Relaxed structures: P63mc CdS(10-10) on P-4m2 InGaSb2(100) [zincblende (110)]

5 cells of CdS(10-10) on 5 of InGaSb2(100), with [1-21-3] along [011]; the film is strained by +3.2% and −1.9% in the plane and −0.8% along its normal. The learned potential PET-MAD placed the film on the substrate, for up to three pairs of terminations. DFT then relaxed up to 6 Å on each side of the interface, with the rest of the substrate held and the rest of the film rigid, and the same atoms of each slab alone.

The interface (60 Cd, 25 Ga, 25 In, 60 S and 50 Sb atoms), relaxed in r2SCAN+rVV10:
220
Lattice="4.4447 6.3882 0 -13.3339 12.7764 0 0 0 56" pbc="T T F"
Sb -0.003 1.559 7.106
Sb -4.447 7.947 7.106
Sb -0.003 7.947 7.106
Sb -8.892 14.336 7.106
Sb -4.447 14.336 7.106
Ga -2.225 2.757 7.966
Ga -6.67 9.146 7.966
Ga -2.225 9.146 7.966
Ga -11.115 15.534 7.966
Ga -6.67 15.534 7.966
In 0.003 0.08 9.539
In -4.442 6.468 9.539
In 0.003 6.468 9.539
In -8.887 12.856 9.539
In -4.442 12.856 9.539
Sb -2.223 4.736 9.699
Sb 2.222 4.736 9.699
Sb -11.112 11.124 9.699
Sb -6.668 11.124 9.699
Sb -2.223 11.124 9.699
Sb 0 1.708 11.866
Ga -2.222 3.194 11.866
Ga 2.222 3.194 11.866
Sb -4.445 8.096 11.866
Sb 0 8.096 11.866
Ga -6.667 9.582 11.866
Ga -2.222 9.582 11.866
Sb -8.889 14.484 11.866
Sb -4.445 14.484 11.866
Ga -6.667 15.971 11.866
In 0 0 14.089
Sb -2.222 4.681 14.089
Sb 2.222 4.681 14.089
In -4.445 6.388 14.089
In 0 6.388 14.089
Sb -11.112 11.069 14.089
Sb -6.667 11.069 14.089
Sb -2.222 11.069 14.089
In -8.889 12.776 14.089
In -4.445 12.776 14.089
Sb 0 1.708 16.311
Ga -2.222 3.194 16.311
Ga 2.222 3.194 16.311
Sb -4.445 8.096 16.311
Sb 0 8.096 16.311
Ga -6.667 9.582 16.311
Ga -2.222 9.582 16.311
Sb -8.889 14.484 16.311
Sb -4.445 14.484 16.311
Ga -6.667 15.971 16.311
In 0 0 18.533
Sb -2.222 4.681 18.533
Sb 2.222 4.681 18.533
In -4.445 6.388 18.533
In 0 6.388 18.533
Sb -11.112 11.069 18.533
Sb -6.667 11.069 18.533
Sb -2.222 11.069 18.533
In -8.889 12.776 18.533
In -4.445 12.776 18.533
Sb 0 1.708 20.756
Ga -2.222 3.194 20.756
Ga 2.222 3.194 20.756
Sb -4.445 8.096 20.756
Sb 0 8.096 20.756
Ga -6.667 9.582 20.756
Ga -2.222 9.582 20.756
Sb -8.889 14.484 20.756
Sb -4.445 14.484 20.756
Ga -6.667 15.971 20.756
Sb -2.218 4.712 22.927
In -4.438 6.368 22.913
Sb -6.665 11.196 22.867
In -8.93 19.101 22.918
Sb 2.203 4.606 23.023
In 0.026 6.408 23.036
Sb -11.158 11.004 22.982
Sb -2.218 11.084 23.015
In -8.961 12.771 23.001
In -4.409 12.88 23.079
Sb -4.48 8.217 24.964
Sb -0.159 1.708 25.06
Ga -6.595 9.804 25.08
Ga -11.144 15.7 25.141
Ga -2.294 3.302 25.153
Ga -2.182 9.518 25.206
Ga -6.859 15.889 25.186
Sb 0.051 8.05 25.336
Sb -4.42 14.678 25.293
Sb -8.942 14.218 25.403
Sb 2.313 4.539 27.236
Sb -1.959 11.306 27.241
Sb -2.412 4.846 27.312
Sb -7.091 17.426 27.311
In -4.329 6.958 27.42
In -8.976 12.103 27.426
In -0.133 0.358 27.48
In 0.006 6.148 27.469
Sb -6.417 10.948 27.485
In -4.306 12.903 27.482
Cd -5.363 8.712 29.294
S -10.916 15.993 29.458
S -7.916 7.741 29.648
S -1.444 10.461 29.622
Cd -1.328 1.405 29.672
Cd -8.384 16.671 29.713
S 0.576 6.925 29.829
Cd -3.383 4.816 29.955
S -9.085 12.093 30.054
Cd -6.618 12.658 30.285
Cd 0.751 4.624 30.92
Cd -1.36 8.142 30.936
Cd -9.088 9.662 30.896
Cd -10.942 13.562 30.938
S -3.638 7.151 30.979
S -5.189 10.781 31.03
Cd -2.942 12.034 31.019
S -6.962 15.017 31.021
S -1.541 3.482 31.09
S -8.725 18.834 31.071
S -0.405 8.605 33.299
Cd -2.466 3.131 33.407
S 1.434 4.777 33.367
Cd 3.794 5.711 33.407
Cd -4.213 6.985 33.391
S -8.38 9.873 33.353
Cd -6.013 10.788 33.43
S -2.156 12.429 33.38
S -10.139 13.756 33.365
Cd -7.773 14.666 33.401
S -0.796 1.581 34.531
Cd 1.576 2.513 34.55
S -2.574 5.414 34.531
Cd -0.202 6.346 34.55
S -4.352 9.247 34.531
Cd -1.98 10.178 34.55
Cd -9.98 11.456 34.55
S -6.13 13.08 34.531
Cd -3.758 14.011 34.55
S -7.907 16.913 34.531
Cd -3.313 5.069 36.935
Cd 2.909 7.624 36.935
Cd -5.091 8.902 36.935
Cd -6.869 12.735 36.935
Cd -8.647 16.568 36.935
S 0.539 6.69 36.954
S -7.462 7.968 36.954
S -1.239 10.523 36.954
S -9.24 11.801 36.954
S -11.017 15.634 36.954
S -1.685 3.498 38.096
Cd 0.687 4.429 38.115
S -3.463 7.33 38.096
Cd -1.091 8.262 38.115
Cd -9.091 9.54 38.115
S -5.241 11.163 38.096
Cd -2.869 12.095 38.115
Cd -10.869 13.373 38.115
S -7.019 14.996 38.096
S -8.796 18.829 38.096
Cd -2.425 3.152 40.5
S 1.428 4.774 40.519
Cd 3.798 5.708 40.5
Cd -4.202 6.985 40.5
S -0.35 8.607 40.519
S -8.351 9.885 40.519
Cd -5.98 10.818 40.5
S -2.128 12.44 40.519
S -10.129 13.717 40.519
Cd -7.758 14.651 40.5
S -0.796 1.581 41.661
Cd 1.576 2.513 41.68
S -2.574 5.414 41.661
Cd -0.202 6.346 41.68
S -4.352 9.247 41.661
Cd -1.98 10.178 41.68
Cd -9.98 11.456 41.68
S -6.13 13.08 41.661
Cd -3.758 14.011 41.68
S -7.907 16.913 41.661
Cd -3.313 5.069 44.065
S 0.539 6.69 44.084
Cd 2.909 7.624 44.065
S -7.462 7.968 44.084
Cd -5.091 8.902 44.065
S -1.239 10.523 44.084
S -9.24 11.801 44.084
Cd -6.869 12.735 44.065
S -11.017 15.634 44.084
Cd -8.647 16.568 44.065
S -1.721 3.477 45.247
Cd 0.644 4.412 45.171
S -3.499 7.31 45.247
Cd -1.134 8.245 45.171
Cd -9.135 9.522 45.171
S -5.277 11.143 45.247
Cd -2.912 12.078 45.171
Cd -10.912 13.355 45.171
S -7.055 14.976 45.247
S -8.833 18.809 45.247
S 1.366 4.756 47.6
S -0.412 8.589 47.6
S -8.412 9.867 47.6
S -2.19 12.422 47.6
S -10.19 13.7 47.6
Cd -2.428 3.124 47.718
Cd 3.794 5.679 47.718
Cd -4.206 6.957 47.718
Cd -5.984 10.79 47.718
Cd -7.762 14.623 47.718
Cd 1.171 2.336 48.203
Cd -0.607 6.168 48.203
Cd -2.384 10.001 48.203
Cd -10.385 11.279 48.203
Cd -4.162 13.834 48.203
S -0.966 1.477 48.916
S -2.744 5.31 48.916
S -4.522 9.143 48.916
S -6.299 12.976 48.916
S -8.077 16.809 48.916

The strained slab of P63mc CdS(10-10) alone (60 Cd and 60 S atoms), relaxed in r2SCAN+rVV10:
120
Lattice="4.4447 6.3882 0 -13.3339 12.7764 0 0 0 33.6" pbc="T T F"
S 0.365 6.591 7.192
S -7.632 7.869 7.19
S -1.411 10.424 7.193
S -9.412 11.702 7.192
S -11.191 15.535 7.192
Cd -3.72 4.895 7.907
Cd 2.502 7.45 7.905
Cd -5.499 8.726 7.911
Cd -7.275 12.56 7.906
Cd -9.053 16.394 7.905
Cd 0.678 4.403 8.389
Cd -1.1 8.236 8.39
Cd -9.101 9.513 8.387
Cd -2.879 12.069 8.387
Cd -10.879 13.347 8.389
S -1.75 3.48 8.507
S -3.529 7.313 8.509
S -5.306 11.146 8.508
S -7.084 14.98 8.507
S -8.863 18.813 8.507
Cd -2.476 3.134 10.935
S 1.382 4.753 10.866
Cd 3.746 5.69 10.935
Cd -4.255 6.967 10.937
S -0.396 8.586 10.866
S -8.397 9.864 10.864
Cd -6.033 10.8 10.935
S -2.174 12.419 10.864
S -10.174 13.697 10.865
Cd -7.81 14.634 10.935
S -0.804 1.581 12.025
Cd 1.568 2.512 12.044
S -2.581 5.414 12.025
Cd -0.21 6.345 12.044
S -4.359 9.247 12.025
Cd -1.987 10.178 12.044
Cd -9.988 11.456 12.044
S -6.137 13.08 12.025
Cd -3.765 14.011 12.044
S -7.915 16.912 12.025
Cd -3.321 5.068 14.429
S 0.531 6.69 14.447
Cd 2.902 7.624 14.429
S -7.469 7.968 14.447
Cd -5.099 8.901 14.429
S -1.247 10.523 14.447
S -9.247 11.801 14.447
Cd -6.877 12.734 14.429
S -11.025 15.633 14.447
Cd -8.655 16.567 14.429
S -1.692 3.497 15.59
Cd 0.679 4.429 15.609
S -3.47 7.33 15.59
Cd -1.098 8.262 15.609
Cd -9.099 9.539 15.609
S -5.248 11.163 15.59
Cd -2.876 12.095 15.609
Cd -10.877 13.372 15.609
S -7.026 14.996 15.59
S -8.804 18.829 15.59
Cd -2.432 3.152 17.994
S 1.42 4.774 18.012
Cd 3.791 5.707 17.994
Cd -4.21 6.985 17.994
S -0.358 8.607 18.012
S -8.358 9.884 18.012
Cd -5.988 10.818 17.994
S -2.136 12.439 18.012
S -10.136 13.717 18.012
Cd -7.766 14.651 17.994
S -0.804 1.581 19.155
Cd 1.568 2.512 19.174
S -2.581 5.414 19.155
Cd -0.21 6.345 19.174
S -4.359 9.247 19.155
Cd -1.987 10.178 19.174
Cd -9.988 11.456 19.174
S -6.137 13.08 19.155
Cd -3.765 14.011 19.174
S -7.915 16.912 19.155
Cd -3.321 5.068 21.559
S 0.531 6.69 21.578
Cd 2.902 7.624 21.559
S -7.469 7.968 21.578
Cd -5.099 8.901 21.559
S -1.247 10.523 21.578
S -9.247 11.801 21.578
Cd -6.877 12.734 21.559
S -11.025 15.633 21.578
Cd -8.655 16.567 21.559
S -1.729 3.477 22.741
Cd 0.636 4.411 22.665
S -3.507 7.31 22.741
Cd -1.142 8.244 22.665
Cd -9.142 9.522 22.665
S -5.285 11.143 22.741
Cd -2.92 12.077 22.665
Cd -10.92 13.355 22.665
S -7.062 14.975 22.741
S -8.84 18.808 22.741
S 1.358 4.756 25.094
S -0.419 8.589 25.094
S -8.42 9.867 25.094
S -2.197 12.422 25.094
S -10.198 13.7 25.094
Cd -2.436 3.124 25.212
Cd 3.787 5.679 25.212
Cd -4.214 6.957 25.212
Cd -5.992 10.79 25.212
Cd -7.769 14.622 25.212
Cd 1.164 2.335 25.697
Cd -0.614 6.168 25.697
Cd -2.392 10.001 25.697
Cd -10.392 11.279 25.697
Cd -4.17 13.834 25.697
S -0.973 1.476 26.41
S -2.751 5.309 26.41
S -4.529 9.142 26.41
S -6.307 12.975 26.41
S -8.085 16.808 26.41

The interface (60 Cd, 25 Ga, 25 In, 60 S and 50 Sb atoms), relaxed in r2SCAN+rVV10:
220
Lattice="4.4447 6.3882 0 -13.3339 12.7764 0 0 0 56" pbc="T T F"
Sb -2.229 4.46 7.201
Sb 2.215 4.46 7.201
Sb -11.119 10.848 7.201
Sb -6.674 10.848 7.201
Sb -2.229 10.848 7.201
In -4.452 5.939 7.951
In -0.007 5.939 7.951
In -8.896 12.327 7.951
In -4.452 12.327 7.951
In -8.896 18.715 7.951
Sb 0.003 1.752 9.643
Ga -2.217 3.246 9.583
Ga 2.228 3.246 9.583
Sb -4.441 8.14 9.643
Sb 0.003 8.14 9.643
Ga -6.662 9.634 9.583
Ga -2.217 9.634 9.583
Sb -8.886 14.528 9.643
Sb -4.441 14.528 9.643
Ga -6.662 16.023 9.583
In 0 0 11.861
Sb -2.222 4.681 11.861
Sb 2.222 4.681 11.861
In -4.445 6.388 11.861
In 0 6.388 11.861
Sb -11.112 11.069 11.861
Sb -6.667 11.069 11.861
Sb -2.222 11.069 11.861
In -8.889 12.776 11.861
In -4.445 12.776 11.861
Sb 0 1.708 14.083
Ga -2.222 3.194 14.083
Ga 2.222 3.194 14.083
Sb -4.445 8.096 14.083
Sb 0 8.096 14.083
Ga -6.667 9.582 14.083
Ga -2.222 9.582 14.083
Sb -8.889 14.484 14.083
Sb -4.445 14.484 14.083
Ga -6.667 15.971 14.083
In 0 0 16.305
Sb -2.222 4.681 16.305
Sb 2.222 4.681 16.305
In -4.445 6.388 16.305
In 0 6.388 16.305
Sb -11.112 11.069 16.305
Sb -6.667 11.069 16.305
Sb -2.222 11.069 16.305
In -8.889 12.776 16.305
In -4.445 12.776 16.305
Sb 0 1.708 18.528
Ga -2.222 3.194 18.528
Ga 2.222 3.194 18.528
Sb -4.445 8.096 18.528
Sb 0 8.096 18.528
Ga -6.667 9.582 18.528
Ga -2.222 9.582 18.528
Sb -8.889 14.484 18.528
Sb -4.445 14.484 18.528
Ga -6.667 15.971 18.528
In 0 0 20.75
Sb -2.222 4.681 20.75
Sb 2.222 4.681 20.75
In -4.445 6.388 20.75
In 0 6.388 20.75
Sb -11.112 11.069 20.75
Sb -6.667 11.069 20.75
Sb -2.222 11.069 20.75
In -8.889 12.776 20.75
In -4.445 12.776 20.75
Ga -2.22 9.542 22.872
Sb -4.447 14.598 22.88
Ga -11.162 15.893 22.889
Sb -0.024 1.613 23.045
Ga -2.202 3.194 23.009
Sb -4.433 8.076 23.039
Sb 0 8.111 22.958
Ga -6.627 9.646 23.024
Sb -8.936 14.414 23.006
Ga -6.727 15.956 22.992
Sb -2.284 11.18 24.899
Sb 2.033 4.661 25.01
In -4.408 12.96 25.09
In -8.903 18.827 25.134
In -4.396 6.274 25.244
In -0.074 6.508 25.238
Sb -6.635 11.204 25.241
In -9.076 12.663 25.22
Sb -2.141 4.607 25.309
Sb -11.133 10.759 25.386
Sb 0.018 1.475 27.274
Sb -4.173 8.258 27.309
Ga -2.176 10.161 27.298
Ga 2.02 3.467 27.351
Sb -0.179 8.337 27.375
Ga -6.489 9.671 27.438
Sb -9.3 14.409 27.382
Ga -2.213 2.966 27.482
Ga -6.761 15.263 27.508
Sb -4.193 14.29 27.561
Cd -3.091 11.913 29.075
Cd 1.001 4.66 29.415
S -5.781 10.961 29.393
S -13.125 12.935 29.492
S -1.656 3.828 29.598
S -3.642 7.423 29.654
Cd -10.587 13.586 29.724
S -6.833 15.419 29.91
Cd -1.123 8.125 29.963
Cd -8.779 9.549 30.203
Cd -6.84 12.949 30.731
Cd -1.524 1.574 30.841
Cd -3.552 5.048 30.801
Cd -8.708 16.885 30.817
S -1.409 10.49 30.868
S 0.708 6.677 30.964
S -7.404 7.633 30.97
Cd -5.234 8.979 30.954
S -9.145 11.901 30.955
S -10.944 15.791 30.981
S -2.622 5.513 33.18
S -6.168 13.168 33.215
S -0.789 1.701 33.271
Cd 1.573 2.632 33.306
Cd -0.234 6.427 33.296
S -4.367 9.357 33.285
Cd -1.983 10.302 33.282
Cd -9.996 11.574 33.316
Cd -3.804 14.086 33.344
S -7.913 17.052 33.256
Cd -2.42 3.261 34.447
S 1.431 4.885 34.428
Cd 3.803 5.816 34.447
Cd -4.198 7.094 34.447
S -0.347 8.718 34.428
S -8.348 9.995 34.428
Cd -5.976 10.927 34.447
S -2.125 12.551 34.428
S -10.125 13.828 34.428
Cd -7.754 14.76 34.447
Cd 0.691 4.54 36.831
Cd -1.087 8.373 36.831
Cd -9.087 9.65 36.831
Cd -2.864 12.206 36.831
Cd -10.865 13.483 36.831
S -1.679 3.606 36.85
S -3.457 7.439 36.85
S -5.235 11.272 36.85
S -7.013 15.105 36.85
S -8.791 18.938 36.85
Cd -3.309 5.178 38.012
S 0.542 6.801 37.992
Cd 2.914 7.733 38.012
S -7.459 8.079 37.992
Cd -5.087 9.011 38.012
S -1.236 10.634 37.992
S -9.236 11.912 37.992
Cd -6.865 12.844 38.012
S -11.014 15.745 37.992
Cd -8.642 16.676 38.012
S -0.79 1.69 40.415
Cd 1.58 2.623 40.397
S -2.568 5.522 40.415
Cd -0.198 6.456 40.397
S -4.346 9.355 40.415
Cd -1.976 10.289 40.397
Cd -9.976 11.567 40.397
S -6.124 13.188 40.415
Cd -3.753 14.122 40.397
S -7.902 17.021 40.415
Cd -2.42 3.261 41.577
S 1.431 4.885 41.557
Cd 3.803 5.816 41.577
Cd -4.198 7.094 41.577
S -0.347 8.718 41.557
S -8.348 9.995 41.557
Cd -5.976 10.927 41.577
S -2.125 12.551 41.557
S -10.125 13.828 41.557
Cd -7.754 14.76 41.577
S -1.679 3.606 43.98
Cd 0.691 4.54 43.962
S -3.457 7.439 43.98
Cd -1.087 8.373 43.962
Cd -9.087 9.65 43.962
S -5.235 11.272 43.98
Cd -2.864 12.206 43.962
Cd -10.865 13.483 43.962
S -7.013 15.105 43.98
S -8.791 18.938 43.98
Cd -3.352 5.16 45.068
S 0.506 6.781 45.144
Cd 2.87 7.716 45.068
S -7.495 8.059 45.144
Cd -5.13 8.993 45.068
S -1.272 10.614 45.144
S -9.273 11.891 45.144
Cd -6.908 12.826 45.068
S -11.051 15.724 45.144
Cd -8.686 16.659 45.068
S -0.852 1.672 47.497
S -2.63 5.505 47.497
S -4.408 9.338 47.497
S -6.186 13.171 47.497
S -7.963 17.004 47.497
Cd 1.576 2.595 47.614
Cd -0.202 6.428 47.614
Cd -1.979 10.261 47.614
Cd -9.98 11.538 47.614
Cd -3.757 14.094 47.614
Cd -2.824 3.084 48.1
Cd 3.398 5.639 48.1
Cd -4.602 6.917 48.1
Cd -6.38 10.75 48.1
Cd -8.158 14.583 48.1
S 1.261 4.781 48.813
S -0.517 8.614 48.813
S -8.517 9.891 48.813
S -2.295 12.447 48.813
S -10.295 13.724 48.813
